Relaxed crystal structures

Fe7O10 (C2/m), relaxed in r2SCAN+U:
{"group": "C2/m", "cell": {"a": 12.64, "b": 3.051, "c": 9.93, "beta": 99.82}, "sites": [["Fe", "2d", 0, 0.5, 0.5], ["Fe", "4i", 0.13, 0, 0.1175], ["Fe", "4i", 0.5914, 0, 0.8083], ["Fe", "4i", 0.7865, 0, 0.3882], ["O", "4i", 0.446, 0, 0.8431], ["O", "4i", 0.3414, 0, 0.5196], ["O", "4i", 0.255, 0, 0.2508], ["O", "4i", 0.1374, 0, 0.9341], ["O", "4i", 0.0634, 0, 0.6608]]}
